Relaxed surfaces of ZnS (P63mc)

Miller indices refer to the conventional cell with roughly a = 3.8 Å, c = 31.2 Å. A slab's termination, or an adsorbate's site, needn't be the most stable one. Unless it was free, the lattice is the bulk crystal's, which may come from another functional.

A (11-20) slab with H added as an adsorbate (1 H, 40 S and 40 Zn atoms), relaxed in r2SCAN with the first 40 atoms held:
81
Lattice="6.5994 0 0 0 31.1328 0 0 0 19.6553" pbc="T T F"
S 6.485 2.294 5.568
S 2.201 5.396 5.615
S 0.039 8.57 5.573
S 4.453 11.651 5.582
S 2.282 14.758 5.581
S 0.114 17.86 5.568
S 4.398 20.962 5.615
S 6.56 24.136 5.573
S 2.147 27.217 5.582
S 4.318 30.325 5.581
Zn 0.26 6.411 6.148
Zn 6.34 21.978 6.148
Zn 6.273 0.135 6.178
Zn 1.811 3.258 6.198
Zn 4.674 9.491 6.185
Zn 2.5 12.599 6.184
Zn 0.326 15.701 6.178
Zn 4.789 18.824 6.198
Zn 1.925 25.058 6.185
Zn 4.099 28.165 6.184
Zn 5.469 3.05 7.491
Zn 3.261 6.137 7.512
Zn 1.087 9.277 7.5
Zn 5.502 12.393 7.491
Zn 3.324 15.509 7.492
Zn 1.13 18.617 7.491
Zn 3.338 21.703 7.512
Zn 5.513 24.844 7.5
Zn 1.097 27.959 7.491
Zn 3.275 31.075 7.492
S 5.474 5.392 7.649
S 1.125 20.959 7.649
S 3.255 2.279 7.675
S 3.284 8.487 7.676
S 1.103 11.614 7.681
S 5.525 14.729 7.678
S 3.345 17.845 7.675
S 3.316 24.053 7.676
S 5.497 27.181 7.681
S 1.075 30.295 7.678
S 6.56 2.275 9.477
S 2.186 5.389 9.511
S 6.582 8.475 9.474
S 4.452 11.633 9.495
S 2.231 14.747 9.509
S 0.036 17.836 9.472
S 4.42 20.97 9.503
S 0.015 24.064 9.475
S 2.196 27.184 9.474
S 4.375 30.296 9.476
Zn 6.568 6.116 9.638
Zn 4.385 9.32 9.643
Zn 2.269 12.424 9.555
Zn 0.031 21.713 9.634
Zn 2.176 3.041 9.666
Zn 6.597 15.467 9.683
Zn 4.431 18.625 9.663
Zn 2.215 24.845 9.651
Zn 4.397 27.957 9.66
Zn 6.576 31.069 9.661
Zn 1.445 9.352 10.945
Zn 1.454 18.847 10.944
Zn 2.973 0.128 10.981
Zn 5.119 3.238 10.962
Zn 3.59 6.384 11.009
Zn 3.631 15.762 11.014
Zn 3.03 21.981 11.007
Zn 5.223 25.059 10.972
Zn 0.798 28.162 10.975
S 1.046 11.574 11.426
S 5.527 5.374 11.546
S 1.079 20.986 11.539
S 3.19 2.288 11.591
S 3.405 8.547 11.603
Zn 5.111 12.571 11.605
S 5.576 14.834 11.633
S 3.389 17.92 11.589
S 3.259 24.141 11.581
S 5.444 27.221 11.575
S 1.016 30.324 11.576
H 2.029 11.803 12.336

A (11-20) slab with H added as an adsorbate (1 H, 40 S and 40 Zn atoms), relaxed in r2SCAN with the first 40 atoms held:
81
Lattice="6.5994 0 0 0 31.1328 0 0 0 19.6553" pbc="T T F"
S 6.485 2.294 5.568
S 2.201 5.396 5.615
S 0.039 8.57 5.573
S 4.453 11.651 5.582
S 2.282 14.758 5.581
S 0.114 17.86 5.568
S 4.398 20.962 5.615
S 6.56 24.136 5.573
S 2.147 27.217 5.582
S 4.318 30.325 5.581
Zn 0.26 6.411 6.148
Zn 6.34 21.978 6.148
Zn 6.273 0.135 6.178
Zn 1.811 3.258 6.198
Zn 4.674 9.491 6.185
Zn 2.5 12.599 6.184
Zn 0.326 15.701 6.178
Zn 4.789 18.824 6.198
Zn 1.925 25.058 6.185
Zn 4.099 28.165 6.184
Zn 5.469 3.05 7.491
Zn 3.261 6.137 7.512
Zn 1.087 9.277 7.5
Zn 5.502 12.393 7.491
Zn 3.324 15.509 7.492
Zn 1.13 18.617 7.491
Zn 3.338 21.703 7.512
Zn 5.513 24.844 7.5
Zn 1.097 27.959 7.491
Zn 3.275 31.075 7.492
S 5.474 5.392 7.649
S 1.125 20.959 7.649
S 3.255 2.279 7.675
S 3.284 8.487 7.676
S 1.103 11.614 7.681
S 5.525 14.729 7.678
S 3.345 17.845 7.675
S 3.316 24.053 7.676
S 5.497 27.181 7.681
S 1.075 30.295 7.678
S 6.558 2.276 9.478
S 2.181 5.389 9.506
S 6.594 8.482 9.481
S 4.404 11.606 9.474
S 2.273 14.747 9.498
S 0.05 17.861 9.511
S 4.412 20.945 9.501
S 0.013 24.066 9.472
S 2.196 27.184 9.473
S 4.375 30.297 9.476
Zn 6.567 6.126 9.641
Zn 4.392 9.261 9.646
Zn 0.091 15.538 9.552
Zn 0.012 21.714 9.629
Zn 2.173 3.043 9.665
Zn 2.202 12.435 9.653
Zn 4.401 18.569 9.687
Zn 2.214 24.844 9.651
Zn 4.397 27.958 9.66
Zn 6.576 31.07 9.661
Zn 2.973 0.13 10.981
Zn 5.117 3.245 10.96
Zn 3.574 6.391 11.01
Zn 1.401 9.461 10.97
Zn 5.868 12.466 10.956
Zn 1.487 18.888 10.996
Zn 3.035 21.982 10.999
Zn 5.225 25.062 10.97
Zn 0.799 28.164 10.975
S 5.493 14.689 11.439
S 5.516 5.383 11.543
S 1.065 21.023 11.543
S 3.188 2.29 11.589
S 3.364 8.551 11.585
S 1.218 11.626 11.595
Zn 2.933 15.671 11.616
S 3.403 17.936 11.646
S 3.263 24.142 11.578
S 5.445 27.223 11.574
S 1.017 30.327 11.575
H 6.504 14.928 12.32

A (11-20) slab (40 S and 40 Zn atoms), relaxed in r2SCAN with the first 40 atoms held:
80
Lattice="6.5994 0 0 0 31.1328 0 0 0 19.6553" pbc="T T F"
S 6.485 2.294 5.568
S 2.201 5.396 5.615
S 0.039 8.57 5.573
S 4.453 11.651 5.582
S 2.282 14.758 5.581
S 0.114 17.86 5.568
S 4.398 20.962 5.615
S 6.56 24.136 5.573
S 2.147 27.217 5.582
S 4.318 30.325 5.581
Zn 0.26 6.411 6.148
Zn 6.34 21.978 6.148
Zn 6.273 0.135 6.178
Zn 1.811 3.258 6.198
Zn 4.674 9.491 6.185
Zn 2.5 12.599 6.184
Zn 0.326 15.701 6.178
Zn 4.789 18.824 6.198
Zn 1.925 25.058 6.185
Zn 4.099 28.165 6.184
Zn 5.469 3.05 7.491
Zn 3.261 6.137 7.512
Zn 1.087 9.277 7.5
Zn 5.502 12.393 7.491
Zn 3.324 15.509 7.492
Zn 1.13 18.617 7.491
Zn 3.338 21.703 7.512
Zn 5.513 24.844 7.5
Zn 1.097 27.959 7.491
Zn 3.275 31.075 7.492
S 5.474 5.392 7.649
S 1.125 20.959 7.649
S 3.255 2.279 7.675
S 3.284 8.487 7.676
S 1.103 11.614 7.681
S 5.525 14.729 7.678
S 3.345 17.845 7.675
S 3.316 24.053 7.676
S 5.497 27.181 7.681
S 1.075 30.295 7.678
S 6.555 2.28 9.481
S 2.174 5.394 9.506
S 6.583 8.49 9.478
S 4.4 11.618 9.473
S 2.218 14.732 9.475
S 0.039 17.847 9.48
S 4.42 20.961 9.507
S 0.013 24.056 9.477
S 2.195 27.182 9.473
S 4.374 30.296 9.476
Zn 6.562 6.139 9.64
Zn 0.033 21.706 9.637
Zn 2.212 24.846 9.65
Zn 2.17 3.051 9.665
Zn 4.385 9.281 9.652
Zn 2.2 12.395 9.661
Zn 0.014 15.512 9.664
Zn 4.424 18.62 9.666
Zn 4.395 27.96 9.66
Zn 6.574 31.076 9.661
Zn 2.973 0.135 10.978
Zn 5.109 3.259 10.956
Zn 3.559 6.416 11.008
Zn 1.373 9.497 10.971
Zn 5.796 12.607 10.973
Zn 3.609 15.706 10.983
Zn 1.482 18.832 10.956
Zn 3.034 21.983 11.008
Zn 5.223 25.061 10.97
Zn 0.797 28.167 10.973
S 5.5 5.397 11.537
S 1.091 20.969 11.538
S 3.186 2.293 11.587
S 3.337 8.574 11.58
S 1.149 11.657 11.572
S 5.57 14.764 11.575
S 3.405 17.865 11.588
S 3.258 24.141 11.58
S 5.444 27.22 11.572
S 1.017 30.326 11.574

A (11-20) slab (40 S and 40 Zn atoms), relaxed in HSE06+D4 with the first 40 atoms held:
80
Lattice="6.5994 0 0 0 31.1328 0 0 0 19.6553" pbc="T T F"
S 6.485 2.294 5.568
S 2.201 5.396 5.615
S 0.039 8.57 5.573
S 4.453 11.651 5.582
S 2.282 14.758 5.581
S 0.114 17.86 5.568
S 4.398 20.962 5.615
S 6.56 24.136 5.573
S 2.147 27.217 5.582
S 4.318 30.325 5.581
Zn 0.26 6.411 6.148
Zn 6.34 21.978 6.148
Zn 6.273 0.135 6.178
Zn 1.811 3.258 6.198
Zn 4.674 9.491 6.185
Zn 2.5 12.599 6.184
Zn 0.326 15.701 6.178
Zn 4.789 18.824 6.198
Zn 1.925 25.058 6.185
Zn 4.099 28.165 6.184
Zn 5.469 3.05 7.491
Zn 3.261 6.137 7.512
Zn 1.087 9.277 7.5
Zn 5.502 12.393 7.491
Zn 3.324 15.509 7.492
Zn 1.13 18.617 7.491
Zn 3.338 21.703 7.512
Zn 5.513 24.844 7.5
Zn 1.097 27.959 7.491
Zn 3.275 31.075 7.492
S 5.474 5.392 7.649
S 1.125 20.959 7.649
S 3.255 2.279 7.675
S 3.284 8.487 7.676
S 1.103 11.614 7.681
S 5.525 14.729 7.678
S 3.345 17.845 7.675
S 3.316 24.053 7.676
S 5.497 27.181 7.681
S 1.075 30.295 7.678
S 6.558 2.277 9.471
S 2.176 5.39 9.499
S 6.582 8.483 9.469
S 4.4 11.611 9.465
S 2.222 14.726 9.468
S 0.042 17.843 9.471
S 4.424 20.957 9.499
S 0.018 24.05 9.469
S 2.199 27.178 9.465
S 4.378 30.293 9.468
Zn 6.565 6.135 9.637
Zn 4.388 9.277 9.648
Zn 0.034 21.701 9.637
Zn 2.211 24.843 9.648
Zn 2.169 3.05 9.66
Zn 2.203 12.392 9.658
Zn 0.025 15.509 9.657
Zn 4.43 18.617 9.66
Zn 4.396 27.959 9.658
Zn 6.575 31.076 9.657
Zn 2.982 0.128 10.977
Zn 5.119 3.253 10.956
Zn 3.557 6.406 11.008
Zn 1.367 9.485 10.97
Zn 5.791 12.592 10.972
Zn 3.617 15.695 10.977
Zn 1.481 18.819 10.956
Zn 3.042 21.972 11.008
Zn 5.233 25.051 10.97
Zn 0.808 28.159 10.972
S 5.506 5.395 11.535
S 1.094 20.961 11.535
S 3.188 2.292 11.581
S 3.338 8.569 11.575
S 1.151 11.649 11.566
S 5.579 14.757 11.567
S 3.412 17.858 11.581
S 3.261 24.135 11.575
S 5.448 27.215 11.566
S 1.02 30.323 11.567

A (11-20) slab with H added as an adsorbate (1 H, 40 S and 40 Zn atoms, net moment 1 μB), relaxed in HSE06+D4 with the first 40 atoms held:
81
Lattice="6.5994 0 0 0 31.1328 0 0 0 19.6553" pbc="T T F"
S 6.485 2.294 5.568
S 2.201 5.396 5.615
S 0.039 8.57 5.573
S 4.453 11.651 5.582
S 2.282 14.758 5.581
S 0.114 17.86 5.568
S 4.398 20.962 5.615
S 6.56 24.136 5.573
S 2.147 27.217 5.582
S 4.318 30.325 5.581
Zn 0.26 6.411 6.148
Zn 6.34 21.978 6.148
Zn 6.273 0.135 6.178
Zn 1.811 3.258 6.198
Zn 4.674 9.491 6.185
Zn 2.5 12.599 6.184
Zn 0.326 15.701 6.178
Zn 4.789 18.824 6.198
Zn 1.925 25.058 6.185
Zn 4.099 28.165 6.184
Zn 5.469 3.05 7.491
Zn 3.261 6.137 7.512
Zn 1.087 9.277 7.5
Zn 5.502 12.393 7.491
Zn 3.324 15.509 7.492
Zn 1.13 18.617 7.491
Zn 3.338 21.703 7.512
Zn 5.513 24.844 7.5
Zn 1.097 27.959 7.491
Zn 3.275 31.075 7.492
S 5.474 5.392 7.649
S 1.125 20.959 7.649
S 3.255 2.279 7.675
S 3.284 8.487 7.676
S 1.103 11.614 7.681
S 5.525 14.729 7.678
S 3.345 17.845 7.675
S 3.316 24.053 7.676
S 5.497 27.181 7.681
S 1.075 30.295 7.678
S 4.39 11.591 9.446
S 6.56 2.274 9.463
S 2.184 5.387 9.495
S 6.593 8.478 9.467
S 2.285 14.758 9.504
Zn 0.106 15.542 9.535
S 0.056 17.862 9.496
S 4.411 20.939 9.488
S 0.014 24.061 9.458
S 2.198 27.181 9.459
S 4.376 30.294 9.462
Zn 6.572 6.123 9.63
Zn 4.392 9.254 9.635
Zn 2.199 12.45 9.644
Zn 0.008 21.709 9.619
Zn 2.212 24.842 9.64
Zn 4.396 27.956 9.649
Zn 6.575 31.07 9.65
Zn 2.171 3.043 9.655
Zn 4.411 18.564 9.674
Zn 5.848 12.446 10.935
Zn 2.985 0.123 10.981
Zn 5.13 3.24 10.961
Zn 3.57 6.383 11.014
Zn 1.392 9.457 10.967
Zn 1.485 18.884 10.998
Zn 3.04 21.97 10.999
Zn 5.234 25.051 10.97
Zn 0.81 28.155 10.975
S 5.434 14.676 11.346
S 5.526 5.386 11.537
S 1.056 21.025 11.538
S 3.188 2.293 11.58
S 3.365 8.554 11.577
S 1.209 11.63 11.581
S 3.415 17.942 11.628
S 3.26 24.139 11.569
S 5.443 27.222 11.565
S 1.016 30.327 11.566
Zn 2.882 15.674 11.687
H 6.338 14.9 12.324

A (11-20) slab with H added as an adsorbate (1 H, 40 S and 40 Zn atoms), relaxed in RPBE with the first 40 atoms held:
81
Lattice="6.7499 0 0 0 31.837 0 0 0 19.7856" pbc="T T F"
S 3.236 2.341 5.575
S 5.591 5.516 5.62
S 3.396 8.761 5.581
S 1.175 11.912 5.589
S 5.718 15.09 5.588
S 3.514 18.26 5.575
S 1.159 21.435 5.62
S 3.354 24.68 5.581
S 5.575 27.83 5.589
S 1.032 31.008 5.588
Zn 3.61 6.555 6.148
Zn 3.14 22.473 6.148
Zn 3.031 0.133 6.176
Zn 5.201 3.329 6.196
Zn 1.387 9.702 6.183
Zn 5.929 12.88 6.182
Zn 3.719 16.051 6.176
Zn 1.549 19.248 6.196
Zn 5.363 25.62 6.183
Zn 0.821 28.799 6.182
Zn 2.192 3.121 7.53
Zn 4.477 9.489 7.54
Zn 2.258 12.675 7.531
Zn 0.043 15.863 7.531
Zn 4.558 19.039 7.53
Zn 2.273 25.407 7.54
Zn 4.492 28.593 7.531
Zn 6.707 31.781 7.531
Zn 6.686 6.274 7.55
Zn 0.064 22.192 7.55
S 6.674 2.335 7.712
S 2.2 5.517 7.69
S 6.723 8.681 7.715
S 4.507 11.88 7.72
S 2.293 15.065 7.718
S 0.076 18.254 7.712
S 4.55 21.435 7.69
S 0.027 24.599 7.715
S 2.243 27.798 7.72
S 4.457 30.984 7.718
S 3.305 2.33 9.571
S 5.583 5.507 9.597
S 3.362 8.665 9.574
S 1.131 11.853 9.56
S 5.716 15.076 9.601
Zn 3.499 15.891 9.637
S 3.447 18.266 9.61
S 1.163 21.437 9.591
S 3.402 24.622 9.563
S 5.621 27.806 9.566
S 1.085 30.986 9.568
Zn 3.319 6.252 9.738
Zn 1.11 9.453 9.739
Zn 5.631 12.712 9.75
Zn 3.412 22.22 9.72
Zn 5.651 25.416 9.743
Zn 5.572 3.108 9.759
Zn 1.152 19.012 9.776
Zn 1.12 28.595 9.754
Zn 3.333 31.776 9.756
Zn 6.409 0.126 11.111
Zn 1.836 3.308 11.092
Zn 0.252 6.518 11.14
Zn 4.799 9.644 11.1
Zn 2.633 12.687 11.073
Zn 4.902 19.335 11.123
Zn 6.51 22.491 11.123
Zn 1.99 25.633 11.099
Zn 4.199 28.801 11.104
S 2.251 14.967 11.546
S 6.616 2.335 11.715
S 2.235 5.493 11.671
S 0.056 8.726 11.712
S 4.625 11.859 11.722
Zn 6.437 16.09 11.725
S 4.495 21.517 11.667
S 6.733 24.695 11.702
S 2.201 27.842 11.699
S 4.408 31.011 11.7
S 0.123 18.399 11.784
H 3.2 15.179 12.5

A (11-20) slab with H added as an adsorbate (1 H, 40 S and 40 Zn atoms), relaxed in RPBE with the first 40 atoms held:
81
Lattice="6.7499 0 0 0 31.837 0 0 0 19.7856" pbc="T T F"
S 3.236 2.341 5.575
S 5.591 5.516 5.62
S 3.396 8.761 5.581
S 1.175 11.912 5.589
S 5.718 15.09 5.588
S 3.514 18.26 5.575
S 1.159 21.435 5.62
S 3.354 24.68 5.581
S 5.575 27.83 5.589
S 1.032 31.008 5.588
Zn 3.61 6.555 6.148
Zn 3.14 22.473 6.148
Zn 3.031 0.133 6.176
Zn 5.201 3.329 6.196
Zn 1.387 9.702 6.183
Zn 5.929 12.88 6.182
Zn 3.719 16.051 6.176
Zn 1.549 19.248 6.196
Zn 5.363 25.62 6.183
Zn 0.821 28.799 6.182
Zn 2.192 3.121 7.53
Zn 4.477 9.489 7.54
Zn 2.258 12.675 7.531
Zn 0.043 15.863 7.531
Zn 4.558 19.039 7.53
Zn 2.273 25.407 7.54
Zn 4.492 28.593 7.531
Zn 6.707 31.781 7.531
Zn 6.686 6.274 7.55
Zn 0.064 22.192 7.55
S 6.674 2.335 7.712
S 2.2 5.517 7.69
S 6.723 8.681 7.715
S 4.507 11.88 7.72
S 2.293 15.065 7.718
S 0.076 18.254 7.712
S 4.55 21.435 7.69
S 0.027 24.599 7.715
S 2.243 27.798 7.72
S 4.457 30.984 7.718
S 3.309 2.335 9.572
S 5.586 5.509 9.598
S 3.363 8.666 9.569
S 1.167 11.875 9.582
S 5.686 15.06 9.577
S 3.434 18.228 9.592
Zn 1.219 19.077 9.642
S 1.18 21.458 9.623
S 3.41 24.636 9.575
S 5.627 27.817 9.57
S 1.09 30.993 9.57
Zn 3.322 6.263 9.736
Zn 1.12 9.481 9.745
Zn 5.649 12.663 9.735
Zn 3.439 22.258 9.717
Zn 5.662 25.443 9.74
Zn 5.576 3.12 9.761
Zn 3.401 15.762 9.781
Zn 1.128 28.614 9.755
Zn 3.339 31.791 9.757
Zn 6.418 0.142 11.114
Zn 1.842 3.321 11.095
Zn 0.258 6.53 11.136
Zn 4.798 9.654 11.096
Zn 2.629 12.808 11.137
Zn 4.761 19.398 11.064
Zn 6.526 22.536 11.137
Zn 2.003 25.662 11.111
Zn 4.21 28.822 11.111
S 6.712 18.155 11.532
Zn 0.183 15.412 11.578
S 6.621 2.344 11.718
S 2.24 5.501 11.671
S 0.057 8.731 11.708
S 4.629 11.859 11.701
S 4.512 21.542 11.707
S 6.738 24.724 11.715
S 2.209 27.861 11.706
S 4.415 31.024 11.705
S 2.458 15.012 11.79
H 0.516 18.847 12.558

A (11-20) slab (40 S and 40 Zn atoms), relaxed in RPBE with the first 40 atoms held:
80
Lattice="6.7499 0 0 0 31.837 0 0 0 19.7856" pbc="T T F"
S 3.236 2.341 5.575
S 5.591 5.516 5.62
S 3.396 8.761 5.581
S 1.175 11.912 5.589
S 5.718 15.09 5.588
S 3.514 18.26 5.575
S 1.159 21.435 5.62
S 3.354 24.68 5.581
S 5.575 27.83 5.589
S 1.032 31.008 5.588
Zn 3.61 6.555 6.148
Zn 3.14 22.473 6.148
Zn 3.031 0.133 6.176
Zn 5.201 3.329 6.196
Zn 1.387 9.702 6.183
Zn 5.929 12.88 6.182
Zn 3.719 16.051 6.176
Zn 1.549 19.248 6.196
Zn 5.363 25.62 6.183
Zn 0.821 28.799 6.182
Zn 2.192 3.121 7.53
Zn 4.477 9.489 7.54
Zn 2.258 12.675 7.531
Zn 0.043 15.863 7.531
Zn 4.558 19.039 7.53
Zn 2.273 25.407 7.54
Zn 4.492 28.593 7.531
Zn 6.707 31.781 7.531
Zn 6.686 6.274 7.55
Zn 0.064 22.192 7.55
S 6.674 2.335 7.712
S 2.2 5.517 7.69
S 6.723 8.681 7.715
S 4.507 11.88 7.72
S 2.293 15.065 7.718
S 0.076 18.254 7.712
S 4.55 21.435 7.69
S 0.027 24.599 7.715
S 2.243 27.798 7.72
S 4.457 30.984 7.718
S 3.299 2.337 9.576
S 5.57 5.518 9.597
S 3.345 8.684 9.571
S 1.13 11.883 9.567
S 5.666 15.063 9.565
S 3.45 18.254 9.574
S 1.178 21.437 9.596
S 3.404 24.601 9.571
S 5.619 27.799 9.567
S 1.084 30.984 9.569
Zn 3.309 6.278 9.737
Zn 1.101 9.494 9.747
Zn 3.439 22.195 9.736
Zn 5.648 25.41 9.746
Zn 5.565 3.123 9.759
Zn 5.632 12.676 9.755
Zn 3.419 15.865 9.755
Zn 1.184 19.043 9.758
Zn 1.117 28.595 9.756
Zn 3.33 31.784 9.758
Zn 6.407 0.133 11.108
Zn 1.824 3.332 11.088
Zn 0.228 6.561 11.135
Zn 4.756 9.709 11.099
Zn 2.551 12.89 11.1
Zn 0.343 16.054 11.098
Zn 4.924 19.25 11.086
Zn 6.518 22.476 11.135
Zn 1.991 25.623 11.1
Zn 4.197 28.8 11.103
S 6.61 2.341 11.711
S 2.209 5.519 11.662
S 0.014 8.766 11.702
S 4.545 11.918 11.694
S 2.342 15.096 11.696
S 0.139 18.259 11.707
S 4.538 21.436 11.662
S 6.733 24.681 11.703
S 2.201 27.832 11.695
S 4.408 31.009 11.697
